Relaxed surfaces of DyBa2Cu2CoO7 (Ima2)

Miller indices refer to the conventional cell with roughly a = 23.4 Å, b = 5.5 Å, c = 5.5 Å. A slab's termination, or an adsorbate's site, needn't be the most stable one. Unless it was free, the lattice is the bulk crystal's, which may come from another functional.

A (611) slab (16 Ba, 8 Co, 16 Cu, 8 Dy and 56 O atoms, net moment 1.6 μB), relaxed in r2SCAN with the first 42 atoms held:
104
Lattice="7.7515 0 0 -0.0687 16.7136 0 0 0 26.7963" pbc="T T F"
O -0.053 16.405 11.67
O 3.823 16.37 11.663
Ba 0.008 2.624 11.809
Ba 3.888 2.621 11.812
Cu 1.887 16.483 11.755
Cu 5.759 16.485 11.753
Co 5.466 5.737 11.99
Dy -0.043 14.02 12.067
Dy 3.833 14.02 12.067
Co 2.039 5.427 12.31
Ba -0.011 8.711 12.315
Ba 3.861 8.714 12.312
Cu 1.909 11.556 12.379
Cu 5.782 11.558 12.377
O -0.03 11.644 12.454
O 3.846 11.652 12.489
O 3.86 5.049 12.701
O 1.883 15.031 13.045
O 5.778 15.053 13.066
O 1.851 7.018 13.158
O 5.965 6.854 13.328
O 5.75 1.833 13.531
O 1.058 4.306 13.468
O 2.112 1.668 13.702
O 1.906 10.313 13.871
O 5.801 10.292 13.85
O -0.03 13.674 14.447
O 3.846 13.709 14.454
Cu 1.906 13.789 14.537
Cu 5.785 13.787 14.54
Ba -0.034 16.638 14.596
Ba 3.838 16.641 14.594
Co 1.613 3.041 14.774
Dy -0.02 11.323 14.851
Dy 3.856 11.323 14.851
Co 5.937 2.731 15.095
Ba 0.008 6.018 15.096
Ba 3.888 6.015 15.099
Cu 1.929 8.862 15.161
O 3.869 8.948 15.238
Cu 5.808 8.86 15.163
O -0.007 8.956 15.273
O 5.764 6.949 8.145
O 1.638 10.162 8.178
O 1.878 15.89 8.578
O 5.755 15.869 8.566
O 2.231 7.161 8.717
O 0.02 2.276 8.783
O 3.895 2.329 8.822
Cu 1.948 2.327 8.943
Cu 5.843 2.331 8.939
Ba 3.952 5.348 9.023
Ba 0.097 5.579 9.013
Co 1.581 8.718 9.206
Dy -0.063 16.674 9.327
Dy 3.826 16.676 9.334
Co 5.784 8.156 9.396
Ba 3.593 11.426 9.462
Ba 7.594 11.412 9.585
Cu 1.876 14.344 9.636
Cu 5.75 14.331 9.638
O 7.662 8.206 9.724
O 3.814 14.285 9.75
O 7.69 14.271 9.754
O 5.471 9.834 10.047
O 5.81 1.146 10.474
O 1.956 1.167 10.501
O 1.848 4.624 10.723
O 4.969 7.062 10.732
O 6.058 4.491 10.842
O 2.031 9.645 10.77
O 1.881 12.953 11.027
O 5.76 12.979 11.061
O 0.013 2.362 15.487
O 1.923 12.427 15.925
O 5.795 12.406 15.91
O 5.763 4.26 16.011
O 2.198 4.069 16.121
O 4.899 1.561 16.207
O 1.943 7.476 16.424
O 5.798 7.499 16.446
O 5.961 15.59 16.569
O 1.793 15.653 16.569
O -0.012 11.095 17.176
O 3.865 11.068 17.174
Cu 1.927 11.011 17.3
Cu 5.803 11.006 17.301
Ba -0.011 13.882 17.264
Ba 3.907 13.896 17.254
Co 5.549 0.365 17.612
Dy -0.008 8.658 17.587
Dy 3.876 8.661 17.581
Co 2.439 0.132 17.801
Ba 0.116 3.35 17.886
Ba 4.027 3.336 17.902
Cu 1.958 6.325 18.011
Cu 5.823 6.324 18.011
O 0.014 6.332 18.113
O 3.888 6.35 18.159
O 2.009 1.724 18.307
O 1.928 9.463 18.348
O 5.811 9.471 18.365
O 3.937 16.245 18.374
O 6.101 1.652 18.634

A (811) slab (20 Ba, 10 Co, 20 Cu, 10 Dy and 70 O atoms, net moment 1.1 μB), relaxed in r2SCAN with the first 52 atoms held:
130
Lattice="7.7515 0 0 3.7842 19.6084 0 0 0 29.0335" pbc="T T F"
O 1.902 7.012 12.546
O 5.759 6.994 12.522
Co 9.273 14.488 12.531
O 1.925 2.188 12.646
O 5.782 2.206 12.67
Co 5.846 14.135 12.804
O 7.667 13.705 13.138
Ba 3.796 17.385 13.275
Ba 7.668 17.389 13.273
O 9.557 10.404 13.503
O 5.919 10.217 13.648
Cu 1.932 0.584 13.743
Cu 5.805 0.586 13.741
O 3.846 5.451 13.717
O 7.722 5.484 13.729
O 7.745 0.66 13.829
Dy 3.856 3.067 13.784
Dy 7.732 3.067 13.784
Cu 1.909 5.549 13.825
Cu 5.782 5.552 13.823
O 4.865 12.861 13.791
O 3.869 0.664 13.865
O 5.658 15.59 13.869
O 9.772 15.403 14.014
Ba 3.842 8.364 14.286
Ba 7.714 8.367 14.284
O 1.906 3.929 14.895
O 5.801 3.948 14.919
Co 5.42 11.423 14.905
O 9.608 18.732 15.019
O 5.713 18.75 15.043
Co 9.744 11.071 15.178
O 3.814 10.641 15.511
Ba 3.815 14.324 15.646
Ba 7.695 14.321 15.648
O 5.704 7.34 15.876
O 2.067 7.153 16.021
O 3.869 2.42 16.102
O 7.745 2.387 16.09
Cu 5.736 17.13 16.114
Cu 9.615 17.128 16.116
Dy 0.003 0.002 16.157
Dy 3.879 0.002 16.157
Cu 1.929 2.488 16.196
Cu 5.808 2.485 16.198
O 8.764 9.797 16.164
O 9.557 12.526 16.242
O 3.8 17.208 16.238
O 7.676 17.204 16.203
O 5.919 12.339 16.387
Ba 3.861 5.303 16.657
Ba 7.741 5.3 16.659
O 1.898 8.344 8.24
O 5.774 8.353 8.253
O 3.839 11.506 8.847
O 7.713 11.554 8.894
O 9.568 16.242 8.888
Cu 1.898 6.668 9.032
Cu 5.774 6.669 9.033
Cu 5.769 11.493 9.001
Cu 9.659 11.496 9
Dy 3.833 9.066 9.105
Dy 7.718 9.065 9.108
O 3.836 6.778 9.194
O 7.712 6.78 9.189
O 5.447 19.412 9.383
Ba 7.763 14.521 9.54
Ba 3.901 14.765 9.529
O 6.036 16.364 9.481
Co 5.39 17.831 10.191
Co 9.59 17.25 10.304
O 1.893 5.299 10.375
O 5.779 5.285 10.363
O 5.773 10.142 10.393
O 9.63 10.126 10.369
O 3.716 17.267 10.63
Ba 3.61 0.846 10.826
Ba 7.612 0.8 10.952
O 5.64 13.594 11.108
O 9.839 13.431 11.189
O 9.279 18.831 11.188
Cu 1.898 3.667 11.349
Cu 5.773 3.655 11.349
Dy 3.84 6.059 11.344
Dy 7.709 6.065 11.343
O 3.833 8.545 11.386
O 7.709 8.517 11.381
O 3.838 3.648 11.499
O 7.713 3.627 11.508
Cu 1.896 8.625 11.517
Cu 5.771 8.623 11.518
O 8.777 15.993 11.474
Ba 3.822 11.473 11.82
Ba 7.708 11.417 11.854
O 5.836 18.535 11.875
O 5.748 15.587 17.18
O 9.603 15.604 17.203
Co 9.348 8.381 17.282
O 1.947 0.935 17.393
O 5.82 0.917 17.377
Co 5.897 8.019 17.533
O 7.73 7.561 17.913
Ba 3.854 11.377 17.921
Ba 7.73 11.387 17.915
O 3.795 19.038 18.431
O 7.672 19.013 18.426
O 1.824 4.028 18.484
O 5.997 3.972 18.501
O 4.909 6.67 18.502
Dy 3.797 16.563 18.478
Dy 7.68 16.566 18.472
Cu 5.734 18.928 18.547
Cu 9.61 18.923 18.547
O 5.703 9.473 18.642
Cu 5.752 14.18 18.595
Cu 9.622 14.178 18.597
O 3.81 14.155 18.663
O 7.688 14.163 18.699
O 2.113 9.314 18.792
Ba 3.931 2.143 18.887
Ba 7.77 2.133 18.896
O 5.733 17.249 19.374
O 9.616 17.254 19.39
Co 5.504 5.242 19.735
Co 2.407 4.985 19.877
Ba 7.821 8.023 20.321
Ba 3.969 8.093 20.27
O 3.965 4.314 20.381
O 1.988 6.518 20.594
O 6.016 6.394 20.946

A (611) slab (16 Ba, 8 Co, 16 Cu, 8 Dy and 56 O atoms, net moment 1.6 μB), relaxed in r2SCAN with the first 43 atoms held:
104
Lattice="7.7515 0 0 -0.0687 16.7136 0 0 0 26.8735" pbc="T T F"
O -0.053 16.405 11.607
O 3.823 16.37 11.599
Ba 0.008 2.624 11.746
Ba 3.888 2.621 11.749
Cu 1.887 16.483 11.692
Cu 5.759 16.485 11.69
Co 5.466 5.737 11.927
Dy -0.043 14.02 12.004
Dy 3.833 14.02 12.004
Co 2.039 5.427 12.247
Ba 3.861 8.714 12.249
Ba -0.011 8.711 12.252
Cu 1.909 11.556 12.316
Cu 5.782 11.558 12.314
O -0.03 11.644 12.391
O 3.846 11.652 12.426
O 3.86 5.049 12.638
O 1.883 15.031 12.982
O 5.778 15.053 13.003
O 1.851 7.018 13.095
O 5.965 6.854 13.265
O 1.058 4.306 13.405
O 5.75 1.833 13.468
O 2.112 1.668 13.638
O 1.906 10.313 13.808
O 5.801 10.292 13.787
O -0.03 13.674 14.384
O 3.846 13.709 14.391
Cu 1.906 13.789 14.474
Cu 5.785 13.787 14.476
Ba -0.034 16.638 14.533
Ba 3.838 16.641 14.53
Co 1.613 3.041 14.711
Dy -0.02 11.323 14.788
Dy 3.856 11.323 14.788
Co 5.937 2.731 15.031
Ba 0.008 6.018 15.033
Ba 3.888 6.015 15.036
Cu 1.929 8.862 15.098
Cu 5.808 8.86 15.1
O 3.869 8.948 15.175
O -0.007 8.956 15.21
O 0.007 2.353 15.422
O 5.787 6.873 8.085
O 2.106 6.923 8.263
O 1.891 15.878 8.508
O 5.773 15.871 8.493
O 0.02 2.279 8.706
O 3.895 2.296 8.734
Cu 1.959 2.304 8.824
Cu 5.833 2.305 8.821
Ba 0.022 5.237 8.828
Ba 3.922 5.269 8.955
Co 1.576 8.201 9.28
Dy -0.047 16.694 9.275
Dy 3.837 16.688 9.278
Co 5.869 8.011 9.393
Cu 5.774 14.332 9.548
Ba -0.047 11.456 9.616
Ba 3.861 11.484 9.552
Cu 1.897 14.329 9.551
O -0.04 14.233 9.678
O 3.837 14.25 9.672
O 7.711 7.73 9.869
O 5.724 9.77 10.01
O 2.012 9.741 10.109
O 5.815 1.133 10.404
O 1.951 1.153 10.426
O 1.828 4.655 10.642
O 4.81 7.051 10.659
O 6.027 4.483 10.774
O 1.907 12.91 10.925
O 5.773 12.919 10.931
O 1.933 12.386 15.825
O 5.769 12.366 15.8
O 5.724 4.266 15.919
O 4.988 1.567 16.121
O 2.167 4.077 16.059
O 1.892 15.695 16.183
O 1.941 7.464 16.35
O 5.796 7.489 16.38
O 6 15.619 16.463
O 3.859 11.041 17.103
O -0.017 11.058 17.09
Cu 1.921 10.996 17.22
Cu 5.8 11.006 17.218
Ba 0.06 13.937 17.295
Ba 3.851 13.908 17.276
Co 5.614 0.362 17.482
Dy -0.016 8.667 17.529
Dy 3.874 8.67 17.527
Ba 3.929 3.161 17.837
Ba 0.118 3.276 17.837
Cu 1.952 6.313 17.912
Cu 5.809 6.299 17.908
Co 2.184 16.517 17.886
O 0.005 6.313 18.03
O 1.902 1.529 18.066
O 3.879 6.335 18.085
O 3.959 16.351 18.104
O 1.924 9.448 18.278
O 5.806 9.472 18.294
O 6.076 1.641 18.545
O 1.551 15.181 18.826

A (100) slab (4 Ba, 2 Co, 4 Cu, 2 Dy and 14 O atoms, net moment 0.2 μB), relaxed in r2SCAN with the first 8 atoms held:
26
Lattice="5.4649 0 0 0 5.4973 0 0 0 25.7184" pbc="T T F"
O 2.67 0.168 11.995
O 5.403 2.581 11.995
Ba 5.451 0.003 12.625
Ba 2.718 2.746 12.625
Cu 2.726 0.002 14.713
Cu 5.459 2.747 14.713
O 1.356 4.127 14.828
O 4.088 4.119 14.828
Ba 2.84 2.768 8.109
Ba 0.109 5.476 8.111
O 2.723 0.265 8.443
O 5.449 2.479 8.45
O 1.9 3.621 10.161
O 4.638 4.626 10.164
Co 0.134 2.98 10.277
Co 2.869 5.264 10.275
O 1.374 1.388 14.704
O 4.106 1.361 14.704
Dy 2.723 2.763 16.363
Dy 5.456 5.483 16.363
O 1.357 1.373 17.565
O 4.09 1.376 17.565
O 1.36 4.121 17.606
O 4.093 4.125 17.606
Cu 2.725 0.003 17.875
Cu 5.457 2.746 17.875
